Relaxed structures from a DFT study of these cases:
- bis(ethylbenzene)molybdenum adsorbed on a full inhibitor layer of pyridine (bound by pyridine → C5H4N* + ½ H2; 4.7 per nm²) on bare W(110)
- the reaction Mo(PhEt)2 → C16H19Mo* + H* (by C-H scission; Mo(PhEt)2 = bis(ethylbenzene)molybdenum) at a full inhibitor layer of pyridine (bound by pyridine → C5H4N* + ½ H2; 4.7 per nm²) on bare W(110)
- the reaction [C5H4N]* + Mo(PhEt)2 → [C5H4N]Mo(PhEt)* + PhEt (Mo(PhEt)2 = bis(ethylbenzene)molybdenum) at a full inhibitor layer of pyridine (bound by pyridine → C5H4N* + ½ H2; 4.7 per nm²) on bare W(110)
- bis(ethylbenzene)molybdenum adsorbed on a full inhibitor layer of pyridine (bound by pyridine → C5H4N* + ½ H2; 4.7 per nm²), less one molecule per cell, on bare W(110)
- the reaction Mo(PhEt)2 → C16H19Mo* + H* (by C-H scission; Mo(PhEt)2 = bis(ethylbenzene)molybdenum) at a full inhibitor layer of pyridine (bound by pyridine → C5H4N* + ½ H2; 4.7 per nm²), less one molecule per cell, on bare W(110)
- the reaction [C5H4N]* + Mo(PhEt)2 → [C5H4N]Mo(PhEt)* + PhEt (Mo(PhEt)2 = bis(ethylbenzene)molybdenum) at a full inhibitor layer of pyridine (bound by pyridine → C5H4N* + ½ H2; 4.7 per nm²), less one molecule per cell, on bare W(110)

They can include metastable forms and reference structures, such as a clean host or a free molecule. Learned potentials proposed many of the starting structures, and made any amorphous part.

A slab (C46H44MoN6W84), relaxed in r2SCAN+rVV10 with the first 42 atoms held:
181
Lattice="12.9382 0 0 -5.9863 11.47 0 0 0 30" pbc="T T F"
W 3.862 0.273 6
W 11.586 0.819 6
W 6.373 1.365 6
W 1.159 1.912 6
W 8.883 2.458 6
W 3.669 3.004 6
W -1.545 3.55 6
W 6.179 4.096 6
W 0.965 4.643 6
W 8.69 5.189 6
W 3.476 5.735 6
W -1.738 6.281 6
W 5.986 6.827 6
W 0.772 7.374 6
W 8.497 7.92 6
W 3.283 8.466 6
W -1.931 9.012 6
W 5.793 9.558 6
W 0.579 10.104 6
W -4.635 10.651 6
W 3.09 11.197 6
W 0 0 8.235
W 7.724 0.546 8.235
W 2.51 1.092 8.235
W 10.235 1.639 8.235
W 5.021 2.185 8.235
W -0.193 2.731 8.235
W 7.531 3.277 8.235
W 2.317 3.823 8.235
W 10.042 4.37 8.235
W 4.828 4.916 8.235
W -0.386 5.462 8.235
W 7.338 6.008 8.235
W 2.124 6.554 8.235
W -3.09 7.101 8.235
W 4.635 7.647 8.235
W -0.579 8.193 8.235
W 7.145 8.739 8.235
W 1.931 9.285 8.235
W -3.283 9.832 8.235
W 4.441 10.378 8.235
W -0.772 10.924 8.235
W 3.665 3.03 10.448
W 0.975 4.631 10.442
W 3.123 11.173 10.434
W 3.87 0.288 10.495
W 11.584 0.804 10.487
W 6.398 1.362 10.495
W 1.157 1.9 10.472
W 8.882 2.446 10.463
W -1.547 3.549 10.481
W 6.183 4.06 10.471
W 8.68 5.182 10.49
W 3.475 5.737 10.47
W -1.747 6.286 10.464
W 5.993 6.823 10.489
W 0.762 7.394 10.46
W 8.503 7.939 10.472
W 3.298 8.462 10.48
W -1.906 9.017 10.474
W 5.81 9.541 10.459
W 0.577 10.11 10.477
W -4.624 10.627 10.458
W 7.844 0.514 12.634
W 2.477 1.128 12.621
W 2.242 3.85 12.633
W -0.391 5.468 12.618
W 7.305 6.019 12.623
W 2.115 6.596 12.635
W -3.095 7.125 12.647
W 6.921 11.458 12.647
W 10.257 1.648 12.659
W 4.87 2.246 12.71
W -0.194 2.803 12.677
W 9.973 4.397 12.673
W 4.875 4.925 12.704
W 4.638 7.648 12.653
W -0.574 8.215 12.662
W 7.105 8.699 12.737
W 1.901 9.268 12.703
W -3.242 9.88 12.712
W 4.449 10.371 12.7
W -0.827 10.931 12.709
W 7.548 3.313 12.775
C 6.896 1.477 14.219
C 3.779 5.994 14.238
N 5.581 0.942 14.325
N 2.539 5.237 14.318
N -2.647 5.804 14.344
C -1.346 6.433 14.257
C -0.26 1.171 14.418
N 11.508 1.965 14.434
C 2.46 10.09 14.634
C -3.939 9.506 14.703
C 4.591 1.835 14.81
C 4.96 3.257 14.846
N 7.678 9.141 14.784
N 3.784 10.456 14.758
C 7.312 2.648 14.967
C 6.342 3.643 15.137
H 3.726 1.421 15.318
H 4.192 3.885 15.276
H 8.29 2.693 15.427
H 10.346 3.369 15.447
C 4.153 6.735 15.413
C -0.894 7.16 15.412
H 5.115 7.235 15.384
H 0.103 7.59 15.377
C 11.22 2.735 15.543
H 0.927 4.624 15.487
C 1.813 5.251 15.498
H 8.611 5.395 15.503
C 9.571 5.901 15.524
H 1.451 0.582 15.586
C 0.552 1.19 15.596
H 6.522 4.547 15.708
H 0.626 9.832 15.713
H -2.204 10.025 15.847
C 1.678 10.083 15.805
H 5.992 8.826 15.927
C -3.254 9.762 15.905
C 4.31 10.815 15.937
H 5.349 11.12 15.929
C 7.044 9.078 15.963
C 3.384 6.751 16.541
C 2.188 5.983 16.581
C -2.894 6.553 16.62
C -1.63 7.202 16.564
C 0.186 1.876 16.723
C -0.98 2.681 16.686
C 2.227 10.406 17.033
C -3.905 9.698 17.125
C 3.567 10.793 17.103
H 5.913 2.004 17.208
H 6.264 6.127 17.162
C 7.68 9.356 17.158
H -0.661 11.078 17.284
H 3.699 7.314 17.413
H -1.246 7.714 17.44
H -1.282 3.279 17.536
H 1.564 5.956 17.466
H 9.433 6.594 17.512
H 0.794 1.831 17.62
H 3.952 3.507 17.625
H 7.954 4.322 17.619
H 3.899 0.564 17.689
H 1.617 10.378 17.93
C 4.902 0.288 18.026
H -3.371 9.909 18.045
H 4.032 11.086 18.036
H 7.13 9.3 18.087
C 5.775 1.532 18.183
C 6.65 5.978 18.164
C 7.604 4.96 18.424
H 6.771 1.252 18.539
C 4.196 3.457 18.681
H -2.196 4.856 18.974
H 5.431 7.552 19.03
H -1.187 11.225 18.975
C 5.16 2.516 19.135
H 9.114 2.94 19.236
H 2.857 5.075 19.222
C 6.175 6.788 19.224
C 3.573 4.35 19.59
C 8.104 4.748 19.737
Mo 5.825 4.607 19.774
C 10.572 4.376 19.94
C 9.183 3.733 19.988
H -1.582 3.634 20.1
C 5.486 2.491 20.517
C 6.65 6.577 20.542
H -2.27 5.144 20.711
C 7.614 5.565 20.791
H 6.24 1.794 20.869
H 9.025 3.265 20.964
C 3.903 4.31 20.967
C 4.867 3.382 21.431
H 6.271 7.178 21.36
H 3.441 5.006 21.657
H 7.968 5.393 21.803
H 5.146 3.366 22.478

A slab (C46H44MoN6W84), relaxed in r2SCAN+rVV10 with the first 42 atoms held:
181
Lattice="12.9382 0 0 -5.9863 11.47 0 0 0 30" pbc="T T F"
W 3.862 0.273 6
W 11.586 0.819 6
W 6.373 1.365 6
W 1.159 1.912 6
W 8.883 2.458 6
W 3.669 3.004 6
W -1.545 3.55 6
W 6.179 4.096 6
W 0.965 4.643 6
W 8.69 5.189 6
W 3.476 5.735 6
W -1.738 6.281 6
W 5.986 6.827 6
W 0.772 7.374 6
W 8.497 7.92 6
W 3.283 8.466 6
W -1.931 9.012 6
W 5.793 9.558 6
W 0.579 10.104 6
W -4.635 10.651 6
W 3.09 11.197 6
W 0 0 8.235
W 7.724 0.546 8.235
W 2.51 1.092 8.235
W 10.235 1.639 8.235
W 5.021 2.185 8.235
W -0.193 2.731 8.235
W 7.531 3.277 8.235
W 2.317 3.823 8.235
W 10.042 4.37 8.235
W 4.828 4.916 8.235
W -0.386 5.462 8.235
W 7.338 6.008 8.235
W 2.124 6.554 8.235
W -3.09 7.101 8.235
W 4.635 7.647 8.235
W -0.579 8.193 8.235
W 7.145 8.739 8.235
W 1.931 9.285 8.235
W -3.283 9.832 8.235
W 4.441 10.378 8.235
W -0.772 10.924 8.235
W 8.891 2.447 10.443
W 6.201 4.046 10.442
W 3.863 0.293 10.509
W 11.576 0.812 10.489
W 6.383 1.365 10.513
W 1.169 1.905 10.503
W 3.69 2.995 10.487
W -1.535 3.549 10.482
W 0.988 4.618 10.457
W 8.697 5.204 10.468
W 3.477 5.72 10.464
W -1.742 6.28 10.468
W 5.993 6.835 10.461
W 0.764 7.388 10.457
W 8.502 7.944 10.464
W 3.287 8.47 10.481
W -1.924 9.004 10.47
W 5.788 9.558 10.452
W 0.566 10.11 10.46
W -4.628 10.635 10.46
W 3.09 11.184 10.465
W 10.26 1.66 12.64
W 4.88 4.886 12.582
W -0.39 5.47 12.643
W 7.305 6.032 12.571
W 2.101 6.59 12.62
W 4.633 7.65 12.646
W -0.569 8.183 12.637
W -0.806 10.85 12.623
W 12.878 -0.001 12.659
W 7.715 0.597 12.662
W 2.566 1.109 12.664
W -0.176 2.801 12.703
W 7.585 3.392 12.666
W 2.278 3.832 12.703
W 9.977 4.392 12.658
W -3.106 7.13 12.7
W 7.068 8.705 12.679
W 1.912 9.273 12.719
W -3.258 9.796 12.713
W 4.43 10.393 12.715
W 4.985 2.132 12.993
H -4.285 11.204 13.64
C 3.946 5.915 14.151
C 7.051 1.822 14.251
N 2.628 5.342 14.29
C -1.401 6.365 14.313
N 6.347 3.012 14.38
N -2.704 5.737 14.353
C -0.35 1.132 14.45
N 11.426 1.922 14.45
C -3.948 9.043 14.637
N 7.62 8.923 14.717
C 2.642 9.752 14.691
H -0.26 11.049 14.675
N 3.884 10.332 14.792
C 4.337 1.243 15.096
C 4.47 6.683 15.246
H 5.534 6.884 15.251
C 5.012 0.026 15.395
H 0.892 5.274 15.416
C 1.864 5.748 15.357
H 8.009 0.299 15.508
C 7.534 1.263 15.534
H 2.004 2.978 15.547
H 10.163 3.204 15.494
H 8.587 5.124 15.472
C 11.035 2.571 15.596
C 9.559 5.599 15.556
C -0.935 6.895 15.565
H 0.012 7.417 15.554
H 1.247 0.39 15.701
C 0.346 0.994 15.687
C 6.136 3.483 15.732
H 3.489 3.853 15.784
H 5.469 4.335 15.775
H 5.903 8.815 15.841
H 1 9.013 15.815
C -3.24 9.055 15.837
H -2.167 9.113 15.788
C 6.979 8.882 15.891
C 1.967 9.487 15.89
H 5.384 11.134 15.95
C 4.402 10.688 15.97
C 2.854 3.096 16.236
C 3.63 1.814 16.273
C 2.342 6.576 16.342
C 3.68 7.012 16.319
C 7.921 2.145 16.571
C 7.163 3.334 16.684
C -2.834 5.976 16.738
C -1.573 6.646 16.743
C -0.878 10.87 16.673
C 11.649 2.359 16.795
H -0.3 9.973 16.813
C -0.154 1.518 16.85
Mo 5.769 1.54 16.943
H 4.084 7.583 17.146
C 7.659 8.939 17.094
C -3.89 9.017 17.062
C 2.487 9.857 17.121
H 1.692 6.819 17.174
C 3.732 10.477 17.164
H 8.694 1.886 17.277
C 3.539 1.069 17.473
H 7.298 4.018 17.509
H 1.838 4.525 17.502
C 2.363 3.581 17.596
H 11.253 2.842 17.68
H 9.551 5.808 17.654
H -1.144 6.987 17.68
C -1.658 11.405 17.715
H 0.323 1.297 17.797
H 5.028 5.067 17.987
H 7.104 8.916 18.024
H -3.316 9.048 17.982
H 1.928 9.672 18.034
H 1.666 2.883 18.057
H 4.194 10.794 18.09
H 2.985 1.479 18.302
H 3.2 3.731 18.282
H 6.357 5.993 18.691
H -1.644 10.963 18.703
C 5.375 5.559 18.897
H 4.684 6.375 19.117
C 6.72 1.052 19.237
H 6.331 0.046 19.274
C 5.845 2.17 19.379
H 8.752 0.364 19.487
C 8.097 1.225 19.528
H 4.786 2.006 19.528
C 6.367 3.421 19.822
C 8.592 2.449 19.891
C 7.719 3.554 20.038
H 9.644 2.562 20.127
C 5.439 4.577 20.069
H 4.433 4.197 20.273
H 8.111 4.503 20.391
H 5.763 5.112 20.966

A slab (C46H44MoN6W84), relaxed in r2SCAN+rVV10 with the first 42 atoms held:
181
Lattice="12.9382 0 0 -5.9863 11.47 0 0 0 30" pbc="T T F"
W 3.862 0.273 6
W 11.586 0.819 6
W 6.373 1.365 6
W 1.159 1.912 6
W 8.883 2.458 6
W 3.669 3.004 6
W -1.545 3.55 6
W 6.179 4.096 6
W 0.965 4.643 6
W 8.69 5.189 6
W 3.476 5.735 6
W -1.738 6.281 6
W 5.986 6.827 6
W 0.772 7.374 6
W 8.497 7.92 6
W 3.283 8.466 6
W -1.931 9.012 6
W 5.793 9.558 6
W 0.579 10.104 6
W -4.635 10.651 6
W 3.09 11.197 6
W 0 0 8.235
W 7.724 0.546 8.235
W 2.51 1.092 8.235
W 10.235 1.639 8.235
W 5.021 2.185 8.235
W -0.193 2.731 8.235
W 7.531 3.277 8.235
W 2.317 3.823 8.235
W 10.042 4.37 8.235
W 4.828 4.916 8.235
W -0.386 5.462 8.235
W 7.338 6.008 8.235
W 2.124 6.554 8.235
W -3.09 7.101 8.235
W 4.635 7.647 8.235
W -0.579 8.193 8.235
W 7.145 8.739 8.235
W 1.931 9.285 8.235
W -3.283 9.832 8.235
W 4.441 10.378 8.235
W -0.772 10.924 8.235
W 6.195 4.046 10.438
W 3.862 0.296 10.513
W 11.577 0.812 10.49
W 6.381 1.36 10.511
W 1.166 1.904 10.501
W 8.885 2.442 10.455
W 3.678 3 10.481
W -1.539 3.547 10.484
W 0.983 4.621 10.457
W 8.695 5.203 10.465
W 3.467 5.722 10.456
W -1.745 6.281 10.469
W 5.992 6.832 10.461
W 0.763 7.39 10.457
W 8.504 7.945 10.462
W 3.288 8.468 10.478
W -1.923 9.01 10.473
W 5.793 9.556 10.453
W 0.567 10.11 10.463
W -4.627 10.634 10.46
W 3.1 11.178 10.454
W 7.556 3.38 12.637
W 4.86 4.891 12.581
W -0.395 5.472 12.643
W 7.291 6.004 12.573
W 2.105 6.594 12.629
W 4.631 7.644 12.642
W -0.569 8.193 12.637
W 12.887 0 12.662
W 7.737 0.556 12.667
W 2.546 1.108 12.656
W 10.26 1.659 12.654
W -0.185 2.801 12.702
W 2.264 3.838 12.703
W 9.972 4.388 12.662
W -3.108 7.124 12.694
W 7.078 8.692 12.677
W 1.92 9.269 12.717
W -3.257 9.793 12.717
W 4.45 10.376 12.71
W -0.789 10.863 12.654
W 4.976 2.163 12.923
H -4.28 11.197 13.648
C 3.929 5.885 14.183
N 2.601 5.328 14.3
C -1.403 6.347 14.32
C 7.38 1.654 14.426
N 6.509 2.726 14.354
N -2.711 5.735 14.353
C -0.346 1.125 14.46
N 11.433 1.914 14.46
C -3.939 9.035 14.642
H -0.122 11.173 14.598
N 7.636 8.872 14.721
C 2.681 9.773 14.678
N 3.933 10.329 14.792
C 4.375 1.26 15.063
C 5.095 0.072 15.317
C 4.472 6.555 15.333
H 5.539 6.739 15.337
H 0.856 5.248 15.414
C 1.841 5.696 15.387
H 10.164 3.192 15.503
H 5.384 4.123 15.464
H 8.567 5.133 15.455
C 9.541 5.602 15.55
C 11.033 2.555 15.608
H 2.035 2.927 15.563
C 6.147 3.368 15.592
C -0.946 6.886 15.573
H 0.004 7.401 15.569
H 1.249 0.378 15.712
C 0.346 0.981 15.698
C 7.811 1.329 15.779
H 3.482 3.85 15.845
H 5.925 8.686 15.846
H 1.071 8.949 15.79
C -3.229 9.079 15.842
H -2.158 9.177 15.793
H 8.431 0.461 15.908
C 6.998 8.8 15.896
C 2.029 9.438 15.873
C 4.48 10.604 15.979
H 5.468 11.036 15.963
C 3.689 1.794 16.272
C 2.873 3.053 16.266
C 2.335 6.453 16.415
C 3.697 6.828 16.429
C 7.077 3.464 16.633
C -0.758 10.887 16.587
C -2.86 5.98 16.735
C -1.598 6.648 16.745
H -0.161 9.999 16.692
C 11.637 2.33 16.809
C 7.929 2.35 16.764
C -0.165 1.492 16.862
Mo 5.832 1.54 16.97
C 7.674 8.886 17.098
C -3.879 9.022 17.066
C 2.58 9.723 17.112
C 3.829 10.333 17.171
H 1.688 6.672 17.255
H 4.123 7.313 17.3
C 3.607 0.996 17.443
H 7.059 4.267 17.355
H 1.742 4.38 17.54
H 8.638 2.268 17.573
C 2.35 3.486 17.631
H 9.519 5.816 17.647
C -1.59 11.329 17.631
H 11.235 2.801 17.698
H -1.178 6.995 17.684
H 0.301 1.26 17.812
H 7.122 8.841 18.029
H -3.309 9.075 17.987
H 2.038 9.481 18.022
H 1.717 2.732 18.094
H 4.301 10.598 18.109
H 3.035 1.356 18.283
H 3.172 3.708 18.315
H 5.119 4.841 18.51
H -1.587 10.829 18.591
H 7.076 6.319 19.048
C 6.596 1.132 19.279
C 5.806 2.326 19.26
H 6.118 0.174 19.415
H 4.74 2.273 19.441
C 5.58 4.813 19.507
C 6.437 3.579 19.575
C 7.963 1.208 19.679
H 5.566 6.962 19.688
H 8.533 0.29 19.77
C 6.277 6.138 19.772
C 7.767 3.608 19.901
C 8.534 2.409 19.984
H 8.243 4.551 20.145
H 4.74 4.688 20.202
H 9.566 2.459 20.313
H 6.713 6.176 20.772

A slab (C46H44MoN6W84), relaxed in r2SCAN+rVV10 with the first 42 atoms held:
181
Lattice="12.9382 0 0 -5.9863 11.47 0 0 0 30" pbc="T T F"
W 3.862 0.273 6
W 11.586 0.819 6
W 6.373 1.365 6
W 1.159 1.912 6
W 8.883 2.458 6
W 3.669 3.004 6
W -1.545 3.55 6
W 6.179 4.096 6
W 0.965 4.643 6
W 8.69 5.189 6
W 3.476 5.735 6
W -1.738 6.281 6
W 5.986 6.827 6
W 0.772 7.374 6
W 8.497 7.92 6
W 3.283 8.466 6
W -1.931 9.012 6
W 5.793 9.558 6
W 0.579 10.104 6
W -4.635 10.651 6
W 3.09 11.197 6
W 0 0 8.235
W 7.724 0.546 8.235
W 2.51 1.092 8.235
W 10.235 1.639 8.235
W 5.021 2.185 8.235
W -0.193 2.731 8.235
W 7.531 3.277 8.235
W 2.317 3.823 8.235
W 10.042 4.37 8.235
W 4.828 4.916 8.235
W -0.386 5.462 8.235
W 7.338 6.008 8.235
W 2.124 6.554 8.235
W -3.09 7.101 8.235
W 4.635 7.647 8.235
W -0.579 8.193 8.235
W 7.145 8.739 8.235
W 1.931 9.285 8.235
W -3.283 9.832 8.235
W 4.441 10.378 8.235
W -0.772 10.924 8.235
W 6.189 4.051 10.437
W 0.596 10.093 10.416
W 3.857 0.286 10.508
W 11.573 0.812 10.492
W 6.369 1.346 10.502
W 1.151 1.906 10.489
W 8.88 2.448 10.463
W 3.661 2.992 10.493
W -1.546 3.549 10.484
W 0.978 4.617 10.457
W 8.689 5.199 10.472
W 3.471 5.724 10.455
W -1.743 6.281 10.466
W 5.993 6.835 10.467
W 0.772 7.386 10.459
W 8.5 7.949 10.462
W 3.298 8.467 10.487
W -1.918 9.008 10.471
W 5.793 9.561 10.459
W -4.625 10.639 10.466
W 3.099 11.18 10.464
W 7.546 3.355 12.649
W 4.849 4.906 12.595
W -0.388 5.452 12.631
W 7.291 6.002 12.58
W 2.116 6.584 12.633
W 4.637 7.653 12.64
W -0.571 8.171 12.629
W -0.783 10.849 12.635
W 7.746 0.6 12.657
W 2.55 1.158 12.738
W 10.253 1.649 12.665
W -0.188 2.804 12.693
W 2.255 3.854 12.711
W 9.964 4.398 12.669
W -3.109 7.133 12.687
W 7.087 8.689 12.692
W -3.244 9.79 12.723
W 4.455 10.372 12.735
W 6.912 11.468 12.663
W 5.027 2.158 12.828
W 1.945 9.249 12.758
H 0.932 10.656 13.6
H -4.329 11.189 13.633
C 3.907 5.88 14.213
N 2.57 5.336 14.326
N -2.676 5.773 14.339
C -1.374 6.403 14.283
C 4.73 0.315 14.442
N 11.481 1.941 14.445
N 6.45 2.644 14.429
C -0.33 1.108 14.464
C 7.514 1.709 14.475
C 3.778 1.335 14.601
C -3.905 9.042 14.648
N 7.68 8.825 14.748
C 2.716 9.576 14.785
N 3.959 10.148 14.823
H 10.294 3.328 15.446
H 5.428 4.267 15.351
C 4.447 6.524 15.382
H 5.508 6.741 15.37
C 6.194 3.529 15.542
H 0.843 5.176 15.467
H 8.614 5.209 15.469
C 1.831 5.622 15.456
C 9.587 5.679 15.545
C -0.898 6.956 15.52
H 0.062 7.453 15.493
H 0.241 10.537 15.476
C 11.12 2.642 15.572
C -0.528 11.275 15.63
H 1.223 0.316 15.74
C 0.345 0.953 15.71
H 1.959 3.017 15.665
C 8.106 1.544 15.781
C -3.177 9.17 15.833
H -2.113 9.324 15.761
H 8.84 0.765 15.918
H 6.006 8.569 15.916
C 7.072 8.739 15.937
H 5.532 10.929 15.894
C 3.655 1.82 16.011
H 3.424 3.908 15.967
H 1.122 8.863 16.028
C 2.091 9.339 16.016
C 4.551 10.487 15.974
C 2.85 3.048 16.307
C 7.173 3.678 16.535
C 2.336 6.318 16.512
C 3.695 6.728 16.505
Mo 6.048 1.679 16.707
C 8.075 2.62 16.725
C -2.805 6.088 16.716
C -1.54 6.748 16.704
C -1.235 2.412 16.782
C -0.151 1.509 16.86
C -1.218 11.292 16.866
C 3.864 0.883 17.047
C 7.76 8.901 17.126
C -3.806 9.129 17.069
C 2.681 9.708 17.217
C 3.94 10.294 17.201
H 7.094 4.482 17.254
H 1.707 6.485 17.377
H 4.133 7.183 17.385
H 8.737 2.612 17.577
H 9.577 5.95 17.635
H -1.105 7.105 17.632
H -1.043 10.556 17.641
H 11.331 2.931 17.657
H 0.297 1.277 17.818
C 2.443 3.283 17.755
H 1.724 4.099 17.813
H 3.402 1.018 18.016
H -3.231 9.262 17.979
H 7.224 8.851 18.065
H 4.446 10.61 18.105
H 1.972 2.411 18.206
H 2.161 9.534 18.155
H 3.301 3.555 18.37
H 5.119 4.806 18.435
C 6.602 1.043 18.9
C 5.795 2.239 18.945
H 6.109 0.083 18.97
H 4.73 2.163 19.132
H 7.064 6.228 19.176
C 6.408 3.459 19.437
C 5.549 4.693 19.44
H 8.483 0.152 19.535
C 7.928 1.08 19.456
C 6.227 5.994 19.84
H 5.519 6.823 19.783
C 8.455 2.236 19.937
C 7.695 3.448 19.888
H 4.686 4.511 20.093
H 8.143 4.359 20.268
H 9.443 2.246 20.383
H 6.611 5.956 20.861

A slab (C30H24N6W84), relaxed in r2SCAN+rVV10 with the first 42 atoms held:
144
Lattice="12.9382 0 0 -5.9863 11.47 0 0 0 25" pbc="T T F"
W 3.862 0.273 6
W 11.586 0.819 6
W 6.373 1.365 6
W 1.159 1.912 6
W 8.883 2.458 6
W 3.669 3.004 6
W -1.545 3.55 6
W 6.179 4.096 6
W 0.965 4.643 6
W 8.69 5.189 6
W 3.476 5.735 6
W -1.738 6.281 6
W 5.986 6.827 6
W 0.772 7.374 6
W 8.497 7.92 6
W 3.283 8.466 6
W -1.931 9.012 6
W 5.793 9.558 6
W 0.579 10.104 6
W -4.635 10.651 6
W 3.09 11.197 6
W 0 0 8.235
W 7.724 0.546 8.235
W 2.51 1.092 8.235
W 10.235 1.639 8.235
W 5.021 2.185 8.235
W -0.193 2.731 8.235
W 7.531 3.277 8.235
W 2.317 3.823 8.235
W 10.042 4.37 8.235
W 4.828 4.916 8.235
W -0.386 5.462 8.235
W 7.338 6.008 8.235
W 2.124 6.554 8.235
W -3.09 7.101 8.235
W 4.635 7.647 8.235
W -0.579 8.193 8.235
W 7.145 8.739 8.235
W 1.931 9.285 8.235
W -3.283 9.832 8.235
W 4.441 10.378 8.235
W -0.772 10.924 8.235
W 0.743 7.373 10.441
W 3.862 0.275 10.47
W 11.58 0.825 10.496
W 6.373 1.357 10.485
W 1.168 1.896 10.468
W 8.873 2.45 10.482
W 3.666 3.019 10.46
W -1.552 3.544 10.493
W 6.189 4.084 10.46
W 0.97 4.625 10.469
W 8.697 5.205 10.498
W 3.468 5.728 10.46
W -1.737 6.262 10.457
W 5.99 6.827 10.482
W 8.511 7.935 10.462
W 3.286 8.462 10.471
W -1.925 8.991 10.46
W 5.793 9.574 10.458
W 0.578 10.112 10.464
W -4.66 10.647 10.454
W 3.115 11.193 10.483
W 2.508 1.136 12.62
W 5.017 2.16 12.641
W 10.004 4.387 12.641
W -0.346 5.456 12.646
W 7.266 5.936 12.625
W 2.079 6.604 12.637
W 4.603 7.629 12.614
W -0.598 8.185 12.619
W -3.242 9.913 12.638
W 7.813 0.553 12.708
W -0.138 2.755 12.693
W 7.509 3.285 12.657
W 2.318 3.794 12.689
W 4.823 4.907 12.666
W 7.115 8.645 12.674
W 1.862 9.277 12.652
W 4.44 10.398 12.687
W -0.788 10.919 12.672
W 10.238 1.675 12.761
W -3.178 7.192 12.798
W 6.969 11.394 12.778
C 6.721 1.696 14.228
C 3.459 6.247 14.232
C -1.297 6.747 14.214
N 3.399 4.803 14.347
N -2.293 5.697 14.285
C -4 8.532 14.324
N 5.565 0.829 14.354
C 2.295 10.216 14.546
C -0.809 2.498 14.714
N 7.554 8.455 14.676
N 3.65 10.464 14.74
C -4.081 11.015 14.668
N 10.811 2.12 14.809
C -3.311 9.759 14.759
C 6.854 9.627 14.883
C -5.523 10.947 14.932
H 2.381 0.461 15.046
H 7.839 3.248 15.238
C 7.016 2.545 15.348
H 3.942 8.055 15.321
H 5.859 9.444 15.252
H -2.375 9.674 15.299
C 3.923 6.971 15.382
H 0.032 7.953 15.407
H 9.408 4.569 15.521
C -2.769 5.336 15.54
C -0.797 7.257 15.461
H 0.396 10.065 15.509
H 0.032 0.211 15.607
C 4.965 0.731 15.6
H 3.542 3.142 15.586
C 3.669 4.219 15.566
C 1.455 10.211 15.674
H -1.779 11.437 15.683
H 0.923 3.061 15.85
C -0.117 2.763 15.91
H 9.157 1.713 15.975
C 10.193 2.023 15.997
C 4.115 10.675 15.985
H 5.152 10.952 16.085
C 6.35 2.461 16.536
C 4.222 6.342 16.557
C 5.329 1.483 16.672
C 4.06 4.935 16.655
C -2.318 5.877 16.695
C -1.289 6.855 16.664
C 1.954 10.347 16.959
C -0.754 2.671 17.139
C 3.316 10.584 17.112
C 10.842 2.298 17.187
H 6.615 3.108 17.363
H 4.539 6.917 17.418
H 4.828 1.321 17.618
H 4.247 4.414 17.584
H -2.732 5.525 17.631
H -0.874 7.246 17.586
H 1.294 10.297 17.817
H 10.304 2.208 18.122
H -0.212 2.896 18.051
H 3.763 10.745 18.084
